Relaxed surfaces of Ti3Ni2Zn3 (P4/mmm)

Miller indices refer to the conventional cell with roughly a = 3.0 Å, c = 12.6 Å. A slab's termination, or an adsorbate's site, needn't be the most stable one. Unless it was free, the lattice is the bulk crystal's, which may come from another functional.

A (001) slab (2 Ni, 3 Ti and 3 Zn atoms, net moment 0.3 μB), relaxed in r2SCAN with the first 4 atoms held:
8
Lattice="2.8965 0 0 0 2.8965 0 0 0 26.4869" pbc="T T F"
Ti 0 0 10.899
Ni 1.448 1.448 12.661
Ti 0 0 14.075
Ni 1.448 1.448 15.489
Zn 0 0 7.481
Zn 1.448 1.448 9.015
Ti 0 0 17.235
Zn 1.448 1.448 19.02

A (001) slab (4 Ni, 6 Ti and 6 Zn atoms), relaxed in r2SCAN:
16
Lattice="2.8965 0 0 0 5.7929 0 0 0 28.1499" pbc="T T F"
Zn 0 0 7.677
Zn 1.448 1.579 9.024
Zn 1.448 4.214 9.024
Ti 0 2.896 10.932
Ti 0 0 10.966
Ni 1.448 1.298 12.67
Ni 1.448 4.495 12.67
Ti 0 2.896 13.902
Ti 0 0 14.249
Ni 1.448 1.598 15.481
Ni 1.448 4.195 15.481
Ti 0 0 17.219
Ti 0 2.896 17.185
Zn 1.448 1.318 19.127
Zn 1.448 4.475 19.127
Zn 0 2.896 20.474

A (107) slab (14 Ni, 21 Ti and 21 Zn atoms, net moment 1.3 μB), relaxed in r2SCAN with the first 26 atoms held:
56
Lattice="2.8965 0 0 0 24.3307 0 0 0 28.5251" pbc="T T F"
Ti 0 11.604 11.813
Ni 1.448 3.033 11.991
Zn 1.448 20.52 12.153
Ti 0 5.021 12.369
Zn 1.448 13.854 12.584
Ni 1.448 7.01 12.746
Ti 0 22.769 12.925
Zn 0 15.98 13.169
Ti 0 9.19 13.414
Ni 1.448 0.619 13.592
Zn 1.448 18.106 13.755
Ti 0 2.608 13.97
Zn 1.448 11.44 14.185
Ni 1.448 4.596 14.348
Ti 0 20.356 14.526
Zn 0 13.566 14.771
Ti 0 6.777 15.015
Ni 1.448 22.536 15.193
Zn 1.448 15.692 15.356
Ti 0 0.194 15.571
Zn 1.448 9.026 15.786
Ni 1.448 2.182 15.949
Ti 0 17.942 16.127
Zn 0 11.153 16.372
Ti 0 4.363 16.616
Ni 1.448 20.123 16.795
Zn 1.448 3.698 7.53
Ti 0 5.97 8.252
Ni 1.448 8.049 8.917
Ti 0 10.148 8.966
Zn 1.448 1.267 9.08
Ti 0 3.475 9.759
Ni 1.448 11.987 9.809
Ti 0 14.027 10.22
Ni 1.448 5.672 10.382
Zn 1.448 23.059 10.631
Ti 0 7.697 10.846
Ni 1.448 9.712 10.949
Zn 1.448 16.287 10.894
Ti 0 0.901 11.34
Zn 0 18.405 11.539
Zn 1.448 13.336 17.053
Ti 0 22.054 17.17
Zn 1.448 6.613 17.38
Ni 1.448 24.073 17.535
Ti 0 15.637 17.724
Zn 0 8.665 17.87
Ni 1.448 17.779 18.108
Ti 0 1.899 18.219
Ti 0 19.592 18.869
Zn 1.448 4.167 18.985
Ni 1.448 21.698 19.042
Zn 0 6.22 19.456
Ti 0 23.834 19.706
Zn 1.448 1.696 20.661
Zn 0 3.743 21.07

A (106) slab (12 Ni, 18 Ti and 18 Zn atoms, net moment 0.9 μB), relaxed in r2SCAN with the first 20 atoms held:
48
Lattice="2.8965 0 0 0 21.9755 0 0 0 26.6805" pbc="T T F"
Ti 0 12.466 11.205
Ti 0 1.707 11.501
Zn 1.448 14.766 11.811
Ni 1.448 3.931 12.008
Ti 0 5.941 12.239
Zn 0 16.929 12.239
Ni 1.448 7.952 12.471
Zn 1.448 19.092 12.668
Ti 0 10.175 12.978
Ti 0 21.392 13.274
Zn 1.448 12.475 13.583
Ni 1.448 1.64 13.78
Ti 0 3.651 14.012
Zn 0 14.638 14.012
Ni 1.448 5.661 14.244
Zn 1.448 16.802 14.441
Ti 0 7.885 14.751
Ti 0 19.101 15.047
Zn 1.448 10.185 15.356
Ni 1.448 21.325 15.553
Zn 1.448 4.267 7.522
Ti 0 6.585 8.071
Ti 0 10.812 8.473
Ni 1.448 8.709 8.58
Zn 1.448 1.942 9.215
Ni 1.448 12.715 9.185
Ti 0 14.785 9.441
Ti 0 4.186 9.762
Zn 1.448 17.088 9.955
Ni 1.448 6.439 10.207
Zn 0 19.259 10.442
Ti 0 8.503 10.53
Ni 1.448 10.523 10.477
Zn 1.448 21.433 10.776
Ti 0 1.303 15.787
Zn 0 12.375 15.892
Ni 1.448 3.347 16.003
Zn 1.448 14.59 16.313
Ti 0 5.543 16.532
Ti 0 16.932 16.813
Ni 1.448 19.089 17.035
Zn 1.448 7.871 17.123
Zn 0 9.956 17.464
Ni 1.448 1.087 17.68
Ti 0 20.95 17.664
Ti 0 3.267 18.186
Zn 1.448 5.524 18.981
Zn 0 7.597 19.234

A (108) slab (16 Ni, 24 Ti and 24 Zn atoms, net moment 1.6 μB), relaxed in r2SCAN with the first 38 atoms held:
64
Lattice="2.8965 0 0 0 26.7923 0 0 0 29.9832" pbc="T T F"
Ti 0 9.257 11.712
Zn 0 22.653 11.712
Ti 0 2.653 11.874
Ni 1.448 11.219 12.208
Zn 1.448 24.74 12.423
Zn 1.448 18.061 12.455
Ni 1.448 4.79 12.67
Ti 0 13.356 13.004
Ti 0 6.752 13.166
Zn 0 20.148 13.166
Ti 0 0.148 13.328
Ni 1.448 8.714 13.662
Zn 1.448 15.556 13.909
Zn 1.448 22.235 13.877
Ni 1.448 2.285 14.124
Ti 0 10.851 14.458
Ti 0 4.247 14.62
Zn 0 17.643 14.62
Ti 0 24.435 14.782
Ni 1.448 6.209 15.116
Zn 1.448 19.73 15.331
Zn 1.448 13.051 15.363
Ni 1.448 26.572 15.578
Ti 0 8.346 15.913
Ti 0 1.742 16.074
Zn 0 15.138 16.074
Ti 0 21.93 16.236
Ni 1.448 3.704 16.57
Zn 1.448 10.546 16.817
Zn 1.448 17.225 16.786
Ni 1.448 24.067 17.032
Ti 0 5.841 17.367
Zn 0 12.633 17.528
Ti 0 26.029 17.528
Ti 0 19.425 17.69
Ni 1.448 1.199 18.024
Zn 1.448 14.72 18.24
Zn 1.448 8.041 18.271
Zn 0 3.525 7.458
Zn 1.448 5.543 7.981
Zn 0 0.954 8.92
Ti 0 7.671 9.07
Zn 1.448 2.972 9.516
Ni 1.448 9.766 9.88
Ti 0 11.861 10.2
Ti 0 5.191 10.411
Zn 0 25.224 10.364
Zn 1.448 0.452 10.973
Ni 1.448 13.655 11.048
Ni 1.448 7.279 11.229
Ti 0 15.794 11.57
Ni 1.448 21.257 18.665
Ti 0 3.28 18.803
Ti 0 23.264 18.886
Ti 0 16.902 19.135
Ni 1.448 25.259 19.471
Zn 1.448 5.408 19.639
Ni 1.448 18.914 19.662
Ti 0 0.622 20.225
Ti 0 20.703 20.618
Ni 1.448 22.798 20.79
Zn 1.448 2.787 21.037
Ti 0 24.829 21.581
Zn 1.448 0.26 22.437

A (109) slab (16 Ni, 24 Ti and 24 Zn atoms, net moment 1.6 μB), relaxed in r2SCAN with the first 38 atoms held:
64
Lattice="2.8965 0 0 0 29.3334 0 0 0 29.8231" pbc="T T F"
Ti 0 2.137 11.832
Ti 0 8.741 11.998
Zn 1.448 26.744 12.148
Ti 0 15.345 12.164
Ni 1.448 10.676 12.591
Ni 1.448 4.232 12.734
Zn 0 22.121 12.662
Zn 1.448 17.497 13.177
Ti 0 28.896 13.161
Ti 0 6.167 13.326
Ti 0 12.771 13.492
Zn 1.448 24.17 13.476
Ni 1.448 8.102 13.919
Zn 0 19.547 13.99
Ni 1.448 1.658 14.062
Zn 1.448 14.923 14.505
Ti 0 26.322 14.489
Ti 0 3.593 14.654
Ti 0 10.197 14.82
Zn 1.448 21.596 14.804
Ni 1.448 5.528 15.247
Zn 0 16.973 15.318
Ni 1.448 28.417 15.39
Zn 1.448 12.349 15.833
Ti 0 23.748 15.817
Ti 0 1.019 15.983
Ti 0 7.623 16.148
Zn 1.448 19.022 16.132
Ni 1.448 2.954 16.575
Zn 0 14.399 16.647
Ni 1.448 25.843 16.718
Ti 0 21.174 17.145
Zn 1.448 9.775 17.161
Ti 0 27.778 17.311
Ti 0 5.049 17.476
Zn 1.448 16.448 17.46
Ni 1.448 0.38 17.903
Ni 1.448 23.269 18.046
Zn 0 3.239 7.466
Zn 1.448 5.228 8.09
Zn 0 0.593 8.8
Ti 0 7.3 9.283
Zn 1.448 2.579 9.494
Zn 0 27.336 10.122
Ni 1.448 9.358 10.194
Ti 0 4.749 10.498
Ti 0 11.433 10.638
Zn 1.448 29.321 10.826
Ni 1.448 6.796 11.422
Zn 0 24.748 11.444
Ni 1.448 13.201 11.58
Zn 1.448 7.155 18.406
Ti 0 18.639 18.453
Ti 0 25.139 18.622
Ti 0 2.45 18.783
Ni 1.448 20.741 19.052
Ni 1.448 27.1 19.246
Zn 1.448 4.538 19.722
Ti 0 22.474 20.028
Ti 0 29.141 20.112
Ni 1.448 24.518 20.436
Zn 1.448 1.935 21.013
Ti 0 26.518 21.371
Zn 1.448 28.702 22.313
